Relaxed structures from a DFT study of an adatom of Hf on free-standing monolayer 2H-WSe2

They can include metastable forms and reference structures, such as a clean host or a free molecule. Learned potentials proposed many of the starting structures, and made any amorphous part.

A slab (HfSe72W36, charge +1, net moment 1 μB), relaxed in HSE06:
109
Lattice="19.7233 0 0 -9.8616 17.0809 0 0 0 19" pbc="T T F"
Se 3.286 1.898 6.914
Se 6.572 1.899 6.898
Se 9.862 1.898 6.889
Se 13.151 1.899 6.898
Se 16.437 1.898 6.915
Se -1.645 4.733 6.916
Se 1.644 4.732 6.916
Se 4.931 4.742 6.899
Se 8.218 4.745 6.888
Se 11.505 4.745 6.889
Se 14.792 4.742 6.899
Se -3.288 7.588 6.896
Se 0 7.581 6.903
Se 3.287 7.588 6.895
Se 6.575 7.591 6.891
Se 9.862 7.591 6.89
Se 13.148 7.591 6.892
Se -4.934 10.439 6.896
Se -1.645 10.436 6.894
Se 1.645 10.436 6.894
Se 4.933 10.439 6.896
Se 8.221 10.439 6.901
Se 11.502 10.439 6.901
Se -6.586 13.288 6.915
Se -3.296 13.289 6.901
Se 0 13.285 6.893
Se 3.296 13.289 6.901
Se 6.586 13.288 6.916
Se 9.861 13.286 6.921
Se -4.939 16.138 6.912
Se -1.645 16.132 6.893
Se 1.645 16.132 6.893
Se 4.94 16.138 6.913
Se 0 1.877 6.966
Se -8.235 16.139 6.965
Se 8.235 16.14 6.965
W 0 -0.001 8.649
W 3.302 0.021 8.589
W 6.581 0.003 8.562
W 9.862 0.001 8.553
W 13.143 0.002 8.563
W 16.421 0.021 8.59
W 1.67 2.846 8.593
W 4.937 2.85 8.57
W 8.221 2.849 8.554
W 11.503 2.849 8.554
W 18.054 2.846 8.594
W 14.786 2.85 8.57
W 0 5.688 8.575
W 3.293 5.696 8.565
W 6.578 5.694 8.555
W 9.862 5.693 8.551
W 13.145 5.694 8.555
W 16.43 5.697 8.565
W -1.645 8.539 8.558
W 1.645 8.539 8.558
W 4.932 8.539 8.556
W 8.219 8.536 8.556
W 11.504 8.536 8.556
W 14.791 8.539 8.556
W -3.288 11.386 8.558
W 0 11.386 8.555
W 3.288 11.386 8.558
W 6.574 11.38 8.566
W 9.861 11.379 8.573
W 13.149 11.38 8.566
W -4.936 14.235 8.573
W -1.643 14.235 8.556
W 1.643 14.235 8.556
W 4.935 14.236 8.573
W 8.226 14.212 8.597
W 11.498 14.211 8.596
Se 6.589 1.902 10.224
Se 9.862 1.899 10.216
Se 13.134 1.902 10.224
Se 8.222 4.746 10.216
Se 11.501 4.746 10.216
Se -1.658 4.766 10.239
Se 1.657 4.765 10.239
Se 4.943 4.753 10.225
Se 14.781 4.754 10.226
Se -3.291 7.597 10.222
Se 0 7.597 10.224
Se 3.291 7.597 10.222
Se 6.576 7.589 10.218
Se 9.862 7.585 10.217
Se 13.147 7.589 10.218
Se -4.926 10.431 10.222
Se -1.642 10.439 10.218
Se 1.642 10.438 10.218
Se 4.926 10.431 10.222
Se 8.215 10.422 10.228
Se 11.508 10.422 10.228
Se -6.559 13.261 10.241
Se -3.281 13.282 10.222
Se 0 13.284 10.217
Se 3.281 13.282 10.222
Se 6.559 13.261 10.241
Se -4.905 16.132 10.236
Se -1.636 16.131 10.22
Se 1.636 16.131 10.22
Se 4.905 16.132 10.236
Se 3.317 1.912 10.26
Se 16.406 1.913 10.26
Se 0 1.962 10.278
Se 9.862 13.251 10.262
Se -8.157 16.099 10.278
Se 8.157 16.1 10.279
Hf 0.002 0.024 12.112

A slab (HfSe72W36, net moment 4 μB), relaxed in HSE06:
109
Lattice="19.7233 0 0 -9.8616 17.0809 0 0 0 19" pbc="T T F"
Se -0.002 1.894 7.017
Se 3.281 1.896 6.985
Se 6.566 1.897 6.974
Se 9.86 1.897 6.966
Se 13.153 1.898 6.972
Se 16.437 1.898 6.978
Se -1.643 4.743 6.975
Se 1.642 4.74 6.98
Se 4.926 4.739 6.972
Se 8.215 4.741 6.963
Se 11.505 4.742 6.962
Se 14.794 4.741 6.968
Se -3.286 7.592 6.963
Se 0.001 7.587 6.971
Se 3.286 7.592 6.965
Se 6.572 7.588 6.963
Se 9.86 7.587 6.959
Se 13.149 7.589 6.96
Se -4.931 10.439 6.962
Se -1.643 10.441 6.964
Se 1.645 10.441 6.965
Se 4.931 10.439 6.964
Se 8.219 10.435 6.965
Se 11.504 10.435 6.963
Se -6.578 13.285 6.971
Se -3.293 13.291 6.971
Se 0.001 13.288 6.966
Se 3.296 13.291 6.973
Se 6.581 13.288 6.974
Se 9.861 13.275 6.964
Se -8.235 16.134 7.021
Se -4.941 16.138 6.983
Se -1.645 16.132 6.967
Se 1.646 16.133 6.967
Se 4.942 16.139 6.982
Se 8.243 16.141 7.028
W 6.579 -0.001 8.634
W 9.862 -0.001 8.628
W 13.145 0 8.634
W 4.927 2.848 8.642
W 8.217 2.847 8.628
W 11.503 2.848 8.627
W 14.793 2.851 8.638
W -3.291 5.7 8.629
W -0.001 5.694 8.64
W 3.29 5.7 8.633
W 6.574 5.692 8.627
W 9.861 5.691 8.622
W 13.147 5.693 8.624
W -4.932 8.541 8.623
W -1.645 8.543 8.626
W 1.645 8.544 8.628
W 4.931 8.541 8.625
W 8.218 8.534 8.623
W 11.504 8.535 8.622
W -3.288 11.387 8.626
W 0.001 11.389 8.626
W 3.289 11.388 8.628
W 6.575 11.382 8.629
W 9.862 11.38 8.632
W 13.149 11.38 8.626
W -4.936 14.235 8.638
W -1.643 14.235 8.629
W 1.644 14.236 8.63
W 4.939 14.238 8.639
W 8.24 14.199 8.64
W 11.489 14.197 8.637
W 0.015 0.027 8.691
W 3.291 0.015 8.658
W 16.429 0.026 8.654
W 1.653 2.856 8.659
W 18.06 2.858 8.651
Se 3.294 1.906 10.325
Se 6.58 1.899 10.295
Se 9.861 1.898 10.289
Se 13.142 1.901 10.293
Se 16.425 1.912 10.323
Se 8.219 4.745 10.287
Se 11.503 4.746 10.286
Se -1.656 4.768 10.304
Se 1.653 4.769 10.307
Se 4.934 4.752 10.295
Se 14.786 4.753 10.292
Se -3.29 7.598 10.288
Se -0.001 7.6 10.291
Se 3.289 7.6 10.291
Se 6.575 7.59 10.286
Se 9.862 7.587 10.284
Se 13.148 7.591 10.284
Se -4.93 10.434 10.287
Se -1.643 10.441 10.288
Se 1.644 10.441 10.289
Se 4.93 10.435 10.289
Se 8.217 10.426 10.289
Se 11.507 10.426 10.288
Se -6.572 13.266 10.297
Se -3.286 13.282 10.29
Se 0.001 13.285 10.29
Se 3.288 13.284 10.291
Se 6.575 13.269 10.298
Se 9.864 13.259 10.318
Se -4.914 16.131 10.303
Se -1.638 16.13 10.294
Se 1.64 16.131 10.293
Se 4.918 16.136 10.302
Se 8.184 16.102 10.344
Se -0.006 2.022 10.413
Se -8.166 16.085 10.361
Hf 0.024 0.058 12.041

A slab (HfSe72W36, net moment 2 μB), relaxed in HSE06:
109
Lattice="19.7233 0 0 -9.8616 17.0809 0 0 0 19" pbc="T T F"
Se 0 1.871 6.933
Se 3.287 1.897 6.889
Se 6.572 1.899 6.882
Se 9.862 1.897 6.876
Se 13.152 1.899 6.882
Se 16.437 1.897 6.889
Se -1.643 4.732 6.895
Se 1.643 4.732 6.895
Se 4.93 4.742 6.881
Se 8.218 4.745 6.874
Se 11.506 4.745 6.874
Se 14.793 4.742 6.882
Se -3.286 7.589 6.88
Se 0 7.582 6.886
Se 3.286 7.589 6.88
Se 6.574 7.592 6.876
Se 9.862 7.592 6.874
Se 13.15 7.592 6.876
Se -4.932 10.44 6.88
Se -1.644 10.438 6.881
Se 1.644 10.438 6.881
Se 4.932 10.44 6.88
Se 8.22 10.44 6.882
Se 11.503 10.44 6.882
Se -6.585 13.292 6.895
Se -3.295 13.29 6.886
Se 0 13.286 6.881
Se 3.295 13.29 6.887
Se 6.585 13.292 6.895
Se 9.862 13.286 6.889
Se -8.241 16.145 6.933
Se -4.942 16.138 6.895
Se -1.646 16.132 6.88
Se 1.646 16.132 6.88
Se 4.942 16.138 6.895
Se 8.242 16.145 6.933
W 6.578 0.003 8.545
W 9.862 0 8.54
W 13.145 0.003 8.545
W 4.934 2.848 8.548
W 8.22 2.849 8.538
W 11.504 2.849 8.538
W 14.79 2.848 8.549
W 3.292 5.695 8.545
W 6.577 5.694 8.538
W 9.862 5.693 8.535
W 13.147 5.694 8.538
W 16.431 5.695 8.545
W -4.931 8.54 8.54
W -1.644 8.539 8.543
W 1.644 8.539 8.543
W 4.931 8.54 8.54
W 8.219 8.538 8.538
W 11.504 8.538 8.538
W -3.288 11.387 8.543
W 0 11.387 8.542
W 3.289 11.387 8.543
W 6.576 11.382 8.545
W 9.862 11.384 8.549
W 13.148 11.382 8.545
W -1.644 14.235 8.543
W 1.644 14.235 8.543
W 0 0 8.628
W 3.29 0.025 8.563
W 16.434 0.025 8.564
W 1.666 2.836 8.563
W 18.057 2.836 8.564
W 0 5.687 8.554
W -4.937 14.237 8.554
W 4.937 14.238 8.554
W 8.238 14.22 8.564
W 11.486 14.22 8.564
Se 3.305 1.908 10.24
Se 6.583 1.902 10.205
Se 9.862 1.9 10.2
Se 13.141 1.902 10.206
Se 16.419 1.908 10.241
Se 4.939 4.749 10.205
Se 8.221 4.746 10.199
Se 11.503 4.746 10.199
Se 14.785 4.75 10.206
Se -1.654 4.754 10.214
Se 1.654 4.753 10.214
Se -3.289 7.594 10.204
Se 0 7.593 10.206
Se 3.29 7.594 10.204
Se 6.576 7.59 10.2
Se 9.862 7.588 10.199
Se 13.148 7.591 10.2
Se -4.929 10.435 10.204
Se -1.643 10.438 10.203
Se 1.643 10.438 10.203
Se 4.93 10.435 10.204
Se 8.218 10.429 10.206
Se 11.506 10.429 10.206
Se -6.572 13.272 10.214
Se -3.286 13.284 10.206
Se 0 13.285 10.203
Se 3.286 13.284 10.206
Se 6.572 13.271 10.214
Se 9.862 13.265 10.24
Se -4.918 16.137 10.214
Se -1.64 16.133 10.204
Se 1.64 16.133 10.204
Se 4.918 16.137 10.214
Se 0 1.945 10.282
Se -8.177 16.108 10.281
Se 8.177 16.108 10.281
Hf 0 0 12.126

A slab (HfSe72W36, net moment 2 μB), relaxed in HSE06:
109
Lattice="19.7233 0 0 -9.8616 17.0809 0 0 0 19" pbc="T T F"
Se 0 1.871 6.935
Se 3.287 1.899 6.889
Se 6.572 1.9 6.882
Se 9.862 1.899 6.876
Se 13.152 1.9 6.881
Se 16.437 1.899 6.889
Se -1.643 4.733 6.895
Se 1.644 4.733 6.895
Se 4.93 4.743 6.882
Se 8.218 4.746 6.874
Se 11.506 4.746 6.874
Se 14.794 4.743 6.881
Se -3.286 7.591 6.879
Se 0.001 7.583 6.886
Se 3.287 7.59 6.879
Se 6.574 7.593 6.876
Se 9.862 7.593 6.874
Se 13.15 7.593 6.876
Se -4.931 10.441 6.879
Se -1.644 10.439 6.88
Se 1.645 10.439 6.88
Se 4.932 10.441 6.879
Se 8.221 10.442 6.881
Se 11.504 10.442 6.881
Se -6.584 13.293 6.895
Se -3.295 13.291 6.886
Se 0 13.287 6.88
Se 3.296 13.291 6.886
Se 6.586 13.293 6.894
Se 9.862 13.287 6.889
Se -8.241 16.147 6.935
Se -4.941 16.139 6.895
Se -1.645 16.133 6.879
Se 1.646 16.133 6.879
Se 4.942 16.139 6.895
Se 8.242 16.147 6.935
W 6.579 0.005 8.545
W 9.862 0.002 8.539
W 13.145 0.004 8.544
W 4.934 2.849 8.549
W 14.791 2.849 8.549
W 8.22 2.85 8.538
W 11.504 2.85 8.538
W 3.292 5.697 8.545
W 6.577 5.695 8.538
W 9.862 5.695 8.535
W 13.147 5.695 8.538
W 16.432 5.697 8.545
W -4.93 8.542 8.539
W -1.644 8.541 8.542
W 1.645 8.541 8.542
W 4.932 8.541 8.539
W 8.22 8.539 8.537
W 11.505 8.539 8.537
W -3.288 11.388 8.542
W 0.001 11.389 8.541
W 3.289 11.388 8.542
W 6.576 11.383 8.544
W 9.862 11.386 8.548
W 13.149 11.383 8.545
W -1.643 14.237 8.542
W 1.644 14.237 8.542
W 0 0.001 8.63
W 3.29 0.026 8.564
W 16.434 0.026 8.563
W 1.667 2.838 8.564
W 18.057 2.838 8.564
W 0 5.688 8.554
W -4.936 14.239 8.554
W 4.938 14.239 8.554
W 8.239 14.22 8.563
W 11.486 14.22 8.564
Se 3.305 1.909 10.241
Se 6.583 1.903 10.205
Se 9.862 1.901 10.199
Se 13.141 1.903 10.205
Se 16.419 1.909 10.24
Se 8.221 4.748 10.199
Se 11.503 4.748 10.198
Se -1.654 4.755 10.214
Se 1.655 4.755 10.214
Se 4.939 4.751 10.205
Se 14.785 4.751 10.205
Se -3.289 7.596 10.204
Se 0.001 7.594 10.206
Se 3.29 7.595 10.204
Se 6.577 7.592 10.199
Se 9.862 7.59 10.198
Se 13.148 7.592 10.199
Se -4.929 10.436 10.204
Se -1.643 10.44 10.203
Se 1.644 10.44 10.203
Se 4.93 10.436 10.204
Se 8.218 10.43 10.205
Se 11.506 10.43 10.205
Se -6.571 13.272 10.214
Se -3.285 13.286 10.206
Se 0.001 13.286 10.203
Se 3.286 13.286 10.205
Se 6.572 13.272 10.214
Se 9.862 13.266 10.24
Se -4.917 16.138 10.214
Se -1.639 16.134 10.204
Se 1.64 16.134 10.204
Se 4.918 16.138 10.214
Se 0 1.948 10.28
Se -8.176 16.108 10.282
Se 8.177 16.108 10.282
Hf 0 0 12.126

A slab (HfSe72W36, charge -1, net moment 5 μB), relaxed in r2SCAN+rVV10:
109
Lattice="19.7951 0 0 -9.8975 17.143 0 0 0 19" pbc="T T F"
Se 0.001 1.89 7.043
Se 3.299 1.904 6.994
Se 6.593 1.903 6.99
Se 9.898 1.903 6.985
Se 13.203 1.904 6.99
Se 16.497 1.904 6.993
Se -1.648 4.755 6.996
Se 1.649 4.755 6.996
Se 4.945 4.758 6.99
Se 8.247 4.761 6.983
Se 11.549 4.761 6.983
Se 14.851 4.758 6.99
Se -3.297 7.619 6.987
Se 0.001 7.611 6.996
Se 3.298 7.619 6.987
Se 6.597 7.62 6.985
Se 9.898 7.621 6.983
Se 13.199 7.62 6.985
Se -4.948 10.478 6.988
Se -1.649 10.476 6.989
Se 1.65 10.476 6.989
Se 4.949 10.478 6.987
Se 8.25 10.482 6.99
Se 11.546 10.482 6.99
Se -6.603 13.337 6.996
Se -3.306 13.337 6.996
Se 0 13.333 6.989
Se 3.307 13.337 6.996
Se 6.604 13.337 6.996
Se 9.898 13.335 6.995
Se -8.259 16.197 7.043
Se -4.955 16.193 6.996
Se -1.65 16.189 6.987
Se 1.651 16.189 6.987
Se 4.955 16.193 6.996
Se 8.26 16.197 7.042
W 8.249 2.858 8.649
W 11.547 2.858 8.649
W 6.6 5.715 8.649
W 9.898 5.714 8.646
W 13.196 5.715 8.649
W 8.248 8.571 8.649
W 11.548 8.571 8.649
W 0 -0.001 8.702
W 3.315 0.018 8.672
W 9.898 -0.002 8.65
W 16.481 0.017 8.671
W 1.673 2.862 8.671
W 4.947 2.856 8.661
W 14.849 2.856 8.66
W 18.123 2.862 8.671
W -3.299 5.718 8.655
W 0 5.707 8.665
W 3.3 5.718 8.655
W -4.947 8.572 8.651
W -1.65 8.573 8.655
W 1.651 8.573 8.655
W 4.948 8.572 8.651
W -6.594 11.426 8.655
W -3.298 11.427 8.655
W 0.001 11.428 8.654
W 3.299 11.427 8.654
W 6.595 11.426 8.655
W 9.898 11.431 8.661
W -4.955 14.289 8.664
W -1.648 14.286 8.654
W 1.648 14.286 8.654
W 4.956 14.289 8.664
W 8.254 14.264 8.671
W 11.542 14.264 8.672
W -3.295 17.141 8.655
W 3.296 17.141 8.655
Se 3.309 1.91 10.35
Se 6.604 1.906 10.319
Se 9.898 1.905 10.313
Se 13.192 1.906 10.319
Se 16.486 1.91 10.349
Se -1.659 4.773 10.333
Se 1.66 4.773 10.333
Se 4.953 4.766 10.319
Se 8.249 4.762 10.312
Se 11.546 4.762 10.312
Se 14.843 4.765 10.319
Se -3.3 7.623 10.32
Se 0.001 7.619 10.32
Se 3.301 7.623 10.32
Se 6.6 7.619 10.313
Se 9.898 7.618 10.312
Se 13.197 7.619 10.313
Se -4.946 10.473 10.32
Se -1.648 10.477 10.32
Se 1.65 10.477 10.32
Se 4.947 10.473 10.32
Se 8.247 10.471 10.319
Se 11.549 10.471 10.319
Se -6.592 13.319 10.333
Se -3.298 13.333 10.319
Se 0 13.333 10.32
Se 3.299 13.333 10.319
Se 6.593 13.319 10.333
Se 9.898 13.323 10.348
Se -4.933 16.194 10.332
Se -1.645 16.19 10.319
Se 1.646 16.19 10.319
Se 4.934 16.193 10.332
Se 0 1.995 10.437
Se -8.17 16.146 10.436
Se 8.171 16.146 10.434
Hf 0 0.001 12.017

A slab (HfSe72W36, charge -1, net moment 3 μB), relaxed in r2SCAN+rVV10:
109
Lattice="19.7951 0 0 -9.8975 17.143 0 0 0 19" pbc="T T F"
Se 6.587 1.901 6.939
Se 9.893 1.902 6.93
Se 13.196 1.905 6.933
Se 16.488 1.91 6.936
Se -1.648 4.753 6.941
Se 4.94 4.752 6.941
Se 8.243 4.761 6.93
Se 11.545 4.761 6.923
Se 14.844 4.761 6.93
Se -3.297 7.616 6.932
Se 0.002 7.607 6.943
Se 3.298 7.617 6.936
Se 6.594 7.618 6.932
Se 9.894 7.621 6.926
Se 13.196 7.621 6.925
Se -4.948 10.478 6.93
Se -1.646 10.476 6.935
Se 1.654 10.475 6.936
Se 4.952 10.48 6.937
Se 8.251 10.482 6.938
Se 11.545 10.48 6.932
Se -6.605 13.34 6.947
Se -3.305 13.338 6.94
Se 0.003 13.334 6.936
Se 3.312 13.339 6.945
Se 9.9 13.337 6.945
Se -1.65 16.187 6.932
Se 1.654 16.19 6.935
Se 4.961 16.196 6.944
Se -0.013 1.88 6.996
Se 3.289 1.896 6.955
Se 1.649 4.741 6.956
Se 6.617 13.347 6.952
Se -8.256 16.187 6.971
Se -4.963 16.196 6.956
Se 8.293 16.227 7.022
W 13.197 0.002 8.601
W 16.471 0.045 8.617
W 1.653 2.843 8.633
W 4.945 2.851 8.611
W 8.244 2.857 8.595
W 11.542 2.86 8.592
W 14.839 2.863 8.602
W 18.101 2.86 8.616
W -0.001 5.704 8.614
W 3.302 5.719 8.606
W 6.595 5.713 8.597
W 9.898 5.715 8.589
W 13.191 5.717 8.59
W 16.493 5.714 8.598
W -4.949 8.572 8.592
W -1.649 8.571 8.599
W 1.651 8.572 8.602
W 4.949 8.573 8.599
W 8.247 8.569 8.595
W 11.545 8.569 8.591
W -6.595 11.422 8.599
W -3.299 11.427 8.598
W 0.005 11.428 8.599
W 3.301 11.428 8.603
W 6.6 11.428 8.605
W 9.903 11.427 8.606
W -4.951 14.287 8.613
W -1.648 14.286 8.6
W 1.652 14.287 8.601
W 4.96 14.294 8.614
W 8.278 14.267 8.625
W 11.537 14.274 8.624
W -6.612 17.141 8.633
W -3.289 17.14 8.604
W 0 17.14 8.596
W 0.083 0.008 8.688
Se 3.307 1.906 10.307
Se 6.603 1.904 10.268
Se 9.896 1.906 10.258
Se 13.185 1.912 10.263
Se 16.469 1.923 10.302
Se -1.663 4.774 10.28
Se 1.658 4.77 10.281
Se 4.952 4.762 10.269
Se 8.25 4.763 10.257
Se 11.544 4.764 10.256
Se 14.834 4.77 10.262
Se -3.303 7.62 10.26
Se -0.001 7.619 10.266
Se 3.301 7.625 10.27
Se 6.599 7.618 10.261
Se 9.898 7.617 10.256
Se 13.194 7.619 10.255
Se -4.946 10.471 10.262
Se -1.647 10.476 10.262
Se 1.651 10.476 10.267
Se 4.949 10.475 10.268
Se 8.251 10.469 10.266
Se 11.55 10.466 10.265
Se -6.59 13.314 10.278
Se -3.296 13.33 10.267
Se 0.002 13.333 10.265
Se 3.302 13.335 10.267
Se 6.602 13.325 10.279
Se 9.903 13.314 10.305
Se -4.931 16.19 10.28
Se -1.641 16.188 10.268
Se 1.649 16.193 10.264
Se 4.938 16.198 10.281
Se 8.224 16.192 10.331
Se -0.023 1.987 10.395
Se -8.151 16.12 10.431
Hf 0.055 0.016 12.077

A slab (HfSe72W36, charge -1, net moment 1 μB), relaxed in r2SCAN+rVV10:
109
Lattice="19.7951 0 0 -9.8975 17.143 0 0 0 19" pbc="T T F"
Se 3.294 1.898 6.946
Se 6.591 1.903 6.937
Se 9.893 1.904 6.929
Se 13.193 1.907 6.934
Se 16.48 1.914 6.934
Se -1.647 4.753 6.94
Se 4.943 4.753 6.94
Se 8.244 4.763 6.928
Se 11.545 4.764 6.924
Se 14.842 4.764 6.934
Se -3.297 7.616 6.934
Se 0.002 7.606 6.943
Se 3.297 7.616 6.936
Se 6.596 7.621 6.93
Se 9.895 7.623 6.928
Se 13.195 7.624 6.928
Se -4.947 10.479 6.93
Se -1.647 10.476 6.935
Se 1.653 10.475 6.933
Se 4.951 10.481 6.936
Se 8.253 10.486 6.94
Se 11.545 10.484 6.936
Se -3.304 13.337 6.939
Se 0.003 13.333 6.935
Se 3.312 13.34 6.943
Se 9.902 13.343 6.948
Se -1.65 16.188 6.929
Se 1.654 16.191 6.934
Se 4.958 16.194 6.942
Se -0.014 1.859 7.029
Se 1.647 4.739 6.955
Se -6.608 13.343 6.958
Se 6.618 13.349 6.956
Se -8.249 16.19 6.966
Se -4.963 16.196 6.961
Se 8.285 16.231 7.034
W 3.281 0.017 8.631
W 6.613 -0.001 8.602
W 9.895 -0.001 8.594
W 13.198 0 8.601
W 16.452 0.055 8.621
W 1.679 2.841 8.631
W 4.946 2.85 8.61
W 8.246 2.86 8.594
W 11.54 2.863 8.592
W 14.837 2.863 8.604
W 18.076 2.868 8.619
W -3.298 5.712 8.599
W -0.004 5.703 8.614
W 3.303 5.715 8.604
W 6.597 5.717 8.595
W 9.898 5.715 8.59
W 13.188 5.72 8.592
W -4.95 8.574 8.594
W -1.648 8.571 8.599
W 1.65 8.573 8.6
W 4.95 8.572 8.597
W 8.246 8.571 8.596
W 11.544 8.572 8.594
W -6.592 11.418 8.602
W -3.299 11.429 8.599
W 0.006 11.426 8.598
W 3.299 11.429 8.601
W 6.601 11.427 8.605
W 9.903 11.435 8.61
W -4.945 14.283 8.615
W -1.649 14.287 8.599
W 1.652 14.286 8.599
W 4.958 14.295 8.615
W 8.278 14.269 8.631
W 11.529 14.289 8.63
W -9.804 17.098 8.712
Se 3.314 1.91 10.315
Se 6.607 1.905 10.266
Se 9.895 1.907 10.257
Se 13.18 1.912 10.263
Se 16.459 1.928 10.309
Se -1.663 4.776 10.284
Se 1.66 4.768 10.278
Se 4.954 4.763 10.266
Se 8.249 4.765 10.256
Se 11.543 4.765 10.257
Se 14.832 4.773 10.262
Se -3.302 7.62 10.259
Se 0 7.62 10.265
Se 3.301 7.623 10.265
Se 6.598 7.619 10.261
Se 9.896 7.618 10.257
Se 13.194 7.621 10.257
Se -4.943 10.47 10.265
Se -1.647 10.476 10.262
Se 1.651 10.476 10.266
Se 4.947 10.474 10.266
Se 8.251 10.471 10.266
Se 11.551 10.469 10.267
Se -6.59 13.314 10.274
Se -3.292 13.33 10.269
Se 0.002 13.332 10.262
Se 3.299 13.334 10.266
Se 6.599 13.323 10.279
Se 9.903 13.32 10.313
Se -4.929 16.195 10.272
Se -1.641 16.189 10.266
Se 1.647 16.193 10.261
Se 4.93 16.196 10.285
Se -0.018 1.972 10.362
Se -8.148 16.129 10.43
Se 8.193 16.179 10.354
Hf -9.872 17.141 12.076

A slab (HfSe72W36, charge -1, net moment 5 μB), relaxed in HSE06:
109
Lattice="19.7233 0 0 -9.8616 17.0809 0 0 0 19" pbc="T T F"
Se 0 1.884 7.043
Se 3.286 1.897 6.998
Se 6.569 1.897 6.993
Se 9.862 1.896 6.988
Se 13.155 1.897 6.994
Se 16.438 1.897 6.999
Se -1.642 4.737 7
Se 1.643 4.738 6.999
Se 4.927 4.74 6.994
Se 8.217 4.744 6.987
Se 11.507 4.744 6.987
Se 14.796 4.74 6.994
Se -3.285 7.591 6.99
Se 0 7.583 6.998
Se 3.286 7.591 6.99
Se 6.573 7.592 6.988
Se 9.862 7.593 6.987
Se 13.15 7.592 6.988
Se -4.93 10.44 6.99
Se -1.643 10.438 6.992
Se 1.644 10.438 6.991
Se 4.93 10.44 6.99
Se 8.22 10.444 6.994
Se 11.503 10.444 6.994
Se -6.58 13.289 6.999
Se -3.294 13.289 6.998
Se 0 13.285 6.991
Se 3.294 13.289 6.998
Se 6.58 13.289 6.999
Se 9.862 13.286 6.999
Se -8.23 16.139 7.043
Se -4.937 16.134 6.999
Se -1.645 16.13 6.99
Se 1.645 16.13 6.99
Se 4.937 16.134 6.999
Se 8.23 16.139 7.043
W 9.862 -0.002 8.65
W 8.219 2.847 8.649
W 11.505 2.847 8.649
W 6.575 5.694 8.649
W 9.862 5.693 8.646
W 13.148 5.694 8.649
W 4.93 8.541 8.65
W 8.218 8.54 8.649
W 11.506 8.539 8.649
W 0 0 8.696
W 3.302 0.016 8.671
W 16.421 0.016 8.671
W 4.93 2.846 8.66
W 14.794 2.846 8.661
W 1.666 2.851 8.671
W 18.058 2.851 8.671
W -3.287 5.698 8.654
W 0 5.687 8.664
W 3.288 5.698 8.654
W -4.929 8.541 8.65
W -1.644 8.541 8.653
W 1.645 8.541 8.653
W -6.571 11.385 8.654
W -3.286 11.386 8.653
W 0 11.387 8.653
W 3.287 11.386 8.653
W 6.571 11.385 8.654
W 9.862 11.389 8.66
W -4.936 14.237 8.663
W -1.642 14.234 8.653
W 1.642 14.234 8.653
W 4.936 14.237 8.663
W 8.225 14.213 8.671
W 11.499 14.213 8.671
W -3.283 17.079 8.654
W 3.283 17.079 8.654
Se 3.296 1.902 10.344
Se 6.58 1.899 10.315
Se 9.862 1.898 10.309
Se 13.144 1.899 10.315
Se 16.428 1.902 10.344
Se 4.935 4.749 10.315
Se 8.219 4.745 10.308
Se 11.504 4.745 10.308
Se 14.789 4.748 10.315
Se -1.653 4.756 10.328
Se 1.654 4.756 10.328
Se -3.289 7.595 10.315
Se 0 7.592 10.315
Se 3.289 7.595 10.315
Se 6.575 7.591 10.309
Se 9.862 7.59 10.308
Se 13.149 7.591 10.309
Se -4.928 10.435 10.315
Se -1.643 10.438 10.315
Se 1.643 10.439 10.315
Se 4.928 10.435 10.315
Se 8.216 10.433 10.315
Se 11.507 10.433 10.315
Se -6.569 13.271 10.328
Se -3.286 13.284 10.315
Se 0 13.284 10.314
Se 3.286 13.284 10.315
Se 6.569 13.271 10.327
Se 9.862 13.275 10.344
Se -4.916 16.134 10.327
Se -1.639 16.131 10.315
Se 1.64 16.131 10.315
Se 4.916 16.134 10.327
Se 0 1.994 10.438
Se -8.134 16.083 10.437
Se 8.136 16.084 10.435
Hf 0.001 0 12.013
